Relaxed surfaces of ScNi2 (Fd-3m)

Miller indices refer to the conventional cell with roughly a = 6.9 Å. A slab's termination, or an adsorbate's site, needn't be the most stable one. Unless it was free, the lattice is the bulk crystal's, which may come from another functional.

A (111) slab (32 Ni and 16 Sc atoms), relaxed in r2SCAN with the first 22 atoms held:
48
Lattice="4.8424 0 0 0 8.3874 0 0 0 30.7154" pbc="T T F"
Ni 1.211 0.699 11.898
Ni 3.632 4.893 11.898
Sc 3.632 2.097 12.392
Sc 1.211 6.291 12.392
Ni 0 0 13.875
Ni 2.421 0 13.875
Ni 1.211 2.097 13.875
Ni 0 4.194 13.875
Ni 2.421 4.194 13.875
Ni 3.632 6.291 13.875
Sc 3.632 2.097 15.358
Sc 1.211 6.291 15.358
Ni 1.211 3.495 15.852
Ni 3.632 7.688 15.852
Sc 1.211 0.699 16.346
Sc 3.632 4.893 16.346
Ni 3.632 0.699 17.829
Ni 0 2.796 17.829
Ni 2.421 2.796 17.829
Ni 1.211 4.893 17.829
Ni 0 6.989 17.829
Ni 2.421 6.989 17.829
Sc 1.211 0.745 7.602
Ni 3.632 1.867 8.007
Ni 1.211 6.525 8.009
Sc 1.211 3.78 8.388
Sc 3.632 7.325 8.364
Ni 0.003 1.412 9.933
Ni 2.418 1.412 9.933
Ni 3.632 3.49 9.876
Ni 0.01 5.574 9.956
Ni 2.411 5.574 9.956
Ni 1.211 7.692 9.979
Sc 1.211 3.47 11.367
Sc 3.632 7.71 11.374
Sc 1.211 0.767 19.305
Sc 3.632 4.81 19.326
Ni 3.632 2.092 19.811
Ni 1.211 6.291 19.799
Sc 3.632 7.666 20.209
Sc 1.211 3.491 20.679
Ni 2.437 1.283 21.69
Ni 4.827 1.283 21.69
Ni 3.632 3.519 21.68
Ni 2.468 5.659 21.701
Ni 4.796 5.659 21.701
Ni 1.211 7.674 21.788
Sc 3.632 7.65 23.079

A (111) slab (16 Ni and 8 Sc atoms), relaxed in r2SCAN with the first 8 atoms held:
24
Lattice="4.8424 0 0 -2.4212 4.1937 0 0 0 29.2327" pbc="T T F"
Ni 3.632 0.699 11.898
Sc 1.211 2.097 12.392
Ni 0 0 13.875
Ni 2.421 0 13.875
Ni -1.211 2.097 13.875
Sc 1.211 2.097 15.358
Ni -1.211 3.495 15.852
Sc 3.632 0.699 16.346
Sc 3.632 0.699 7.424
Ni 1.211 2.097 7.946
Sc -1.211 3.495 8.565
Ni -0.007 1.394 9.904
Ni 2.428 1.394 9.904
Ni 1.211 3.503 9.904
Sc -1.211 3.495 11.469
Ni 1.211 0.699 17.816
Ni 0 2.796 17.816
Ni 2.421 2.796 17.816
Sc 3.632 0.699 19.311
Ni 1.211 2.097 19.766
Sc -1.211 3.495 20.518
Ni -0.012 1.391 21.638
Ni 2.433 1.391 21.638
Ni 1.211 3.509 21.638

A (100) slab (40 Ni and 20 Sc atoms), relaxed in r2SCAN:
60
Lattice="6.8482 0 0 0 6.8482 0 0 0 32.0206" pbc="T T F"
Sc 0.856 5.992 7.626
Ni 0.202 1.587 8.425
Ni 1.51 3.549 8.425
Ni 3.299 5.338 8.426
Ni 5.261 6.646 8.426
Sc 2.834 1.122 8.955
Sc 5.727 4.015 8.955
Ni 5.173 1.676 10.013
Ni 3.387 3.461 10.013
Ni 1.689 5.158 10.102
Ni 0.023 6.826 10.102
Sc 0.856 2.568 10.822
Sc 4.28 5.992 10.823
Ni 3.425 1.711 11.705
Ni 5.136 3.425 11.705
Ni 0.001 5.138 11.766
Ni 1.711 6.846 11.766
Sc 5.984 0.864 12.602
Sc 2.576 4.272 12.602
Ni 3.436 0.014 13.44
Ni 1.726 1.724 13.437
Ni 6.834 3.413 13.437
Ni 5.124 5.122 13.44
Sc 4.28 2.568 14.311
Sc 0.856 5.992 14.289
Ni 0.006 1.709 15.152
Ni 1.706 3.427 15.152
Ni 3.42 5.141 15.156
Ni 5.14 6.843 15.156
Sc 2.562 0.856 16.01
Sc 5.998 4.28 16.01
Ni 0.006 0.003 16.869
Ni 5.14 1.717 16.865
Ni 3.42 3.419 16.865
Ni 1.706 5.134 16.869
Sc 0.856 2.568 17.731
Sc 4.28 5.992 17.71
Ni 3.436 1.698 18.581
Ni 5.124 3.438 18.581
Ni 6.834 5.148 18.584
Ni 1.726 6.837 18.584
Sc 5.984 0.848 19.419
Sc 2.576 4.288 19.419
Ni 3.425 0.001 20.316
Ni 1.711 1.714 20.255
Ni 0.001 3.422 20.255
Ni 5.136 5.136 20.316
Sc 4.28 2.568 21.198
Sc 0.856 5.992 21.199
Ni 0.023 1.734 21.919
Ni 1.689 3.402 21.919
Ni 5.173 0.037 22.008
Ni 3.387 5.1 22.008
Sc 2.834 0.59 23.066
Sc 5.727 4.546 23.066
Ni 0.202 0.125 23.595
Ni 5.261 1.914 23.594
Ni 3.299 3.222 23.594
Ni 1.51 5.011 23.595
Sc 0.856 2.568 24.395

A (311) slab (40 Ni and 20 Sc atoms), relaxed in r2SCAN:
60
Lattice="4.8424 0 0 0 16.0606 0 0 0 25.2241" pbc="T T F"
Ni 3.632 3.288 7.754
Sc 1.211 7.009 8.205
Sc 3.632 15.089 8.167
Ni 3.632 5.458 8.519
Ni 2.455 1.417 8.6
Ni 4.808 1.417 8.6
Sc 1.211 3.913 8.601
Ni 1.211 13.335 8.567
Ni 0.051 9.545 8.654
Ni 2.371 9.545 8.654
Sc 3.632 11.989 8.674
Ni 3.632 7.701 9.489
Ni 1.211 15.632 9.457
Sc 3.632 3.317 10.285
Sc 1.211 11.33 10.342
Ni 0.018 5.881 10.507
Ni 2.404 5.881 10.507
Ni 2.441 13.862 10.519
Ni 4.822 13.862 10.519
Ni 1.211 1.783 10.558
Ni 3.632 9.864 10.599
Sc 3.632 0.362 10.793
Sc 1.211 8.401 10.821
Ni 1.211 4.025 11.531
Ni 3.632 12.049 11.594
Sc 1.211 15.674 12.321
Sc 3.632 7.653 12.357
Ni 0 2.194 12.586
Ni 2.421 2.194 12.586
Ni 1.211 6.205 12.612
Ni 0 10.217 12.638
Ni 2.421 10.217 12.638
Ni 3.632 14.236 12.612
Sc 3.632 4.758 12.867
Sc 1.211 12.797 12.903
Ni 3.632 0.362 13.63
Ni 1.211 8.386 13.693
Sc 1.211 4.01 14.403
Sc 3.632 12.048 14.431
Ni 3.632 2.546 14.625
Ni 0.018 6.529 14.717
Ni 2.404 6.529 14.717
Ni 1.211 10.627 14.666
Ni 2.441 14.609 14.705
Ni 4.822 14.609 14.705
Sc 1.211 1.08 14.882
Sc 3.632 9.094 14.939
Ni 3.632 4.71 15.735
Ni 1.211 12.839 15.767
Sc 3.632 0.421 16.55
Ni 0.051 2.866 16.57
Ni 2.371 2.866 16.57
Sc 1.211 8.497 16.623
Ni 2.455 10.994 16.624
Ni 4.808 10.994 16.624
Ni 3.632 6.953 16.705
Ni 1.211 15.136 16.657
Sc 1.211 5.401 17.019
Sc 3.632 13.382 17.057
Ni 3.632 9.122 17.471

A (331) slab (56 Ni and 28 Sc atoms), relaxed in r2SCAN:
84
Lattice="4.8424 0 0 0 21.1077 0 0 0 25.8977" pbc="T T F"
Ni 3.632 2.424 7.69
Sc 1.211 17.736 7.794
Sc 3.632 7.092 7.876
Ni 1.211 20.489 8.3
Ni 2.436 4.489 8.447
Ni 4.828 4.489 8.447
Ni 3.632 9.84 8.385
Ni 0.013 15.099 8.453
Ni 2.409 15.099 8.453
Sc 1.211 2.035 8.746
Sc 3.632 12.516 8.766
Sc 3.632 0.114 8.998
Ni 3.632 17.011 8.988
Ni 1.211 6.366 9.111
Sc 1.211 10.519 9.062
Ni 1.211 13.452 9.668
Ni 0.012 18.922 9.779
Ni 2.41 18.922 9.779
Ni 3.632 3.042 9.889
Ni 2.431 8.275 9.883
Ni 4.832 8.275 9.883
Sc 1.211 16.39 10.382
Sc 3.632 5.798 10.493
Ni 3.632 10.241 10.639
Ni 1.211 20.877 10.59
Sc 3.632 14.692 10.74
Sc 1.211 4.137 10.872
Ni 0.006 12.183 11.313
Ni 2.415 12.183 11.313
Ni 3.632 17.544 11.322
Ni 2.425 1.669 11.405
Ni 4.838 1.669 11.405
Ni 1.211 6.942 11.464
Sc 3.632 20.338 11.904
Sc 1.211 9.736 11.971
Ni 1.211 14.132 12.086
Ni 3.632 3.595 12.238
Sc 1.211 18.661 12.297
Sc 3.632 8.079 12.424
Ni 1.211 0.278 12.949
Ni 3.632 10.832 12.949
Ni 0 16.109 12.867
Ni 2.421 16.109 12.867
Ni 0 5.554 13.031
Ni 2.421 5.554 13.031
Sc 3.632 13.585 13.474
Sc 1.211 3.002 13.6
Ni 3.632 18.068 13.66
Ni 1.211 7.531 13.811
Sc 1.211 11.927 13.927
Sc 3.632 1.325 13.993
Ni 1.211 14.721 14.433
Ni 2.425 19.994 14.493
Ni 4.838 19.994 14.493
Ni 3.632 4.119 14.575
Ni 0.006 9.48 14.584
Ni 2.415 9.48 14.584
Sc 1.211 17.526 15.026
Sc 3.632 6.971 15.157
Ni 1.211 0.787 15.307
Ni 3.632 11.422 15.259
Sc 3.632 15.865 15.404
Sc 1.211 5.274 15.516
Ni 2.431 13.388 16.015
Ni 4.832 13.388 16.015
Ni 3.632 18.621 16.009
Ni 0.012 2.742 16.119
Ni 2.41 2.742 16.119
Ni 1.211 8.211 16.23
Sc 1.211 11.144 16.836
Ni 1.211 15.298 16.787
Sc 3.632 0.441 16.899
Ni 3.632 4.652 16.91
Sc 3.632 9.147 17.131
Sc 1.211 19.629 17.152
Ni 0.013 6.564 17.444
Ni 2.409 6.564 17.444
Ni 3.632 11.823 17.513
Ni 2.436 17.174 17.451
Ni 4.828 17.174 17.451
Ni 1.211 1.174 17.597
Sc 3.632 14.572 18.021
Sc 1.211 3.928 18.104
Ni 3.632 19.239 18.208

A (110) slab (20 Ni and 10 Sc atoms), relaxed in r2SCAN with the first 12 atoms held:
30
Lattice="4.8424 0 0 0 6.8482 0 0 0 25.7955" pbc="T T F"
Ni 3.632 1.712 11.082
Ni 1.211 5.136 11.082
Sc 1.211 0.856 12.292
Ni 0 3.424 12.292
Ni 2.421 3.424 12.292
Sc 3.632 5.992 12.292
Ni 3.632 1.712 13.503
Ni 1.211 5.136 13.503
Ni 0 0 14.714
Ni 2.421 0 14.714
Sc 1.211 2.568 14.714
Sc 3.632 4.28 14.714
Sc 1.211 0.982 7.549
Sc 3.632 5.866 7.549
Ni 0 3.424 7.735
Ni 2.421 3.424 7.735
Ni 3.632 1.592 8.556
Ni 1.211 5.256 8.556
Ni 0 0 9.872
Ni 2.421 0 9.872
Sc 1.211 2.588 9.941
Sc 3.632 4.26 9.941
Ni 3.632 1.709 15.906
Ni 1.211 5.139 15.906
Ni 0 3.424 17.058
Ni 2.421 3.424 17.058
Sc 1.211 0.942 17.248
Sc 3.632 5.906 17.248
Ni 3.632 1.54 18.177
Ni 1.211 5.308 18.177

A (211) slab (64 Ni and 32 Sc atoms), relaxed in r2SCAN:
96
Lattice="4.8424 0 0 0 23.723 0 0 0 26.0831" pbc="T T F"
Ni 2.443 2.094 7.65
Ni 4.82 2.094 7.65
Sc 1.211 4.413 8.114
Sc 1.211 7.561 8.117
Ni 3.632 5.761 8.186
Sc 1.211 16.255 8.191
Sc 1.211 19.393 8.182
Ni 1.211 0.022 8.326
Ni 3.632 17.591 8.287
Ni 1.211 11.867 8.424
Ni 0.036 9.852 8.941
Ni 2.386 9.852 8.941
Ni 0.044 21.725 8.992
Ni 2.377 21.725 8.992
Sc 3.632 0.395 9.303
Sc 3.632 12.284 9.295
Ni 3.632 7.868 9.448
Ni 1.211 13.944 9.464
Ni 3.632 19.756 9.517
Ni 1.211 1.991 9.617
Sc 3.632 3.421 9.611
Sc 3.632 15.337 9.674
Ni 0.018 5.942 10.192
Ni 2.404 5.942 10.192
Ni 0.018 17.83 10.273
Ni 2.403 17.83 10.273
Sc 1.211 8.417 10.935
Ni 3.632 9.833 10.932
Sc 1.211 11.415 10.909
Ni 1.211 3.972 10.966
Ni 1.211 15.847 10.968
Sc 1.211 20.289 10.987
Ni 3.632 21.713 10.99
Sc 1.211 23.28 10.965
Ni 2.432 13.842 11.588
Ni 4.831 13.842 11.588
Ni 2.422 1.986 11.692
Ni 4.842 1.986 11.692
Ni 1.211 5.952 12.308
Sc 3.632 7.41 12.297
Ni 3.632 11.855 12.257
Ni 3.632 23.717 12.343
Sc 3.632 4.466 12.353
Sc 3.632 16.36 12.411
Ni 1.211 17.811 12.387
Sc 3.632 19.29 12.364
Ni 2.424 9.885 13.015
Ni 4.84 9.885 13.015
Ni 0.002 21.746 13.068
Ni 2.419 21.746 13.068
Sc 1.211 3.442 13.731
Ni 1.211 7.913 13.74
Sc 1.211 12.341 13.719
Ni 3.632 13.819 13.696
Sc 1.211 15.27 13.672
Sc 1.211 0.498 13.786
Ni 3.632 1.956 13.775
Ni 1.211 19.776 13.826
Ni 0.001 5.921 14.391
Ni 2.421 5.921 14.391
Ni 0.011 17.789 14.495
Ni 2.41 17.789 14.495
Ni 3.632 3.936 15.117
Sc 3.632 8.351 15.118
Ni 1.211 9.917 15.093
Sc 3.632 11.342 15.096
Ni 3.632 15.784 15.115
Sc 3.632 23.214 15.149
Sc 3.632 20.216 15.174
Ni 1.211 21.797 15.151
Ni 2.439 13.801 15.81
Ni 4.824 13.801 15.81
Ni 2.439 1.966 15.892
Ni 4.825 1.966 15.892
Sc 1.211 16.294 16.41
Sc 1.211 4.486 16.473
Ni 3.632 5.917 16.466
Ni 1.211 0.04 16.636
Ni 1.211 11.875 16.566
Ni 3.632 17.687 16.62
Sc 1.211 7.513 16.78
Sc 1.211 19.347 16.789
Ni 2.465 9.905 17.092
Ni 4.799 9.905 17.092
Ni 2.457 21.779 17.142
Ni 4.807 21.779 17.142
Ni 3.632 19.763 17.659
Ni 3.632 7.886 17.757
Ni 1.211 14.04 17.797
Ni 1.211 2.146 17.897
Sc 3.632 12.237 17.901
Sc 3.632 15.376 17.892
Sc 3.632 0.347 17.966
Sc 3.632 3.494 17.969
Ni 0.022 5.814 18.434
Ni 2.399 5.814 18.434

A (210) slab (56 Ni and 28 Sc atoms), relaxed in r2SCAN:
84
Lattice="8.3874 0 0 -2.7958 12.5031 0 0 0 25.6192" pbc="T T F"
Ni 6.46 6.287 7.616
Ni 7.564 0.255 7.726
Sc 0.102 4.512 7.936
Sc 2.992 10.672 7.941
Ni 2.816 4.635 8.411
Ni 0.095 7.374 8.416
Ni 5.668 10.739 8.381
Ni 5.597 1.247 8.459
Sc 5.515 4.073 8.563
Sc -0.132 10.257 8.614
Sc 1.425 0.636 8.997
Ni 7.619 2.286 8.967
Sc 4.175 6.872 8.966
Ni 6.369 8.41 9.02
Ni 2 8.481 9.024
Ni 3.556 2.263 9.101
Ni 1.288 12.437 9.591
Ni 1.422 3.201 9.752
Ni 6.994 6.222 9.811
Ni 4.229 9.367 9.754
Sc 4.291 12.205 10.145
Sc 1.49 5.976 10.212
Ni -0.682 4.082 10.544
Ni 2.113 10.337 10.463
Ni 3.505 4.116 10.56
Ni -2.085 10.262 10.563
Sc 5.593 2.194 10.908
Sc -0.027 8.414 10.95
Ni 0.027 1.878 11.235
Ni -0.009 11.222 11.238
Ni 5.591 4.996 11.304
Ni 2.806 8.138 11.309
Sc 2.756 1.502 11.576
Sc 5.532 7.744 11.621
Ni -2.069 12.178 12.02
Ni 2.077 12.191 11.978
Ni -0.706 5.935 12.089
Ni 3.524 5.954 12.09
Sc 1.401 4.035 12.437
Sc 4.189 10.286 12.433
Ni 6.988 0.617 12.767
Ni 4.194 3.751 12.81
Ni -1.398 10.003 12.81
Ni 1.399 6.885 12.853
Sc 6.986 3.467 13.182
Sc 1.403 9.719 13.187
Ni 4.863 1.548 13.529
Ni 0.706 1.567 13.53
Ni -0.727 7.827 13.599
Ni 3.514 7.814 13.641
Sc 5.631 6 14.044
Sc 0.059 12.261 13.999
Ni 2.797 2.506 14.315
Ni 2.786 11.867 14.31
Ni -0.027 5.624 14.385
Ni 5.601 8.783 14.381
Sc 2.795 5.307 14.711
Sc 5.618 11.591 14.669
Ni 0.682 3.42 15.075
Ni 4.883 3.386 15.059
Ni -0.71 9.743 15.056
Ni 3.479 9.668 15.156
Sc 6.897 1.526 15.408
Sc 1.3 7.8 15.474
Ni 1.393 1.28 15.808
Ni 6.965 4.301 15.867
Ni 1.363 10.638 15.865
Ni 4.303 7.568 16.029
Ni 4.831 5.239 16.518
Sc -1.425 6.866 16.622
Ni 3.592 11.524 16.595
Ni -0.777 11.595 16.599
Sc 4.213 0.63 16.653
Ni 0.768 5.216 16.652
Sc 5.724 9.748 17.005
Sc 2.872 3.428 17.056
Ni 8.293 0.128 17.204
Ni 5.572 2.867 17.208
Ni 2.79 6.255 17.161
Ni -0.077 9.266 17.239
Sc -0.102 2.99 17.684
Sc 2.599 9.333 17.678
Ni 0.824 7.246 17.893
Ni 1.927 1.215 18.003
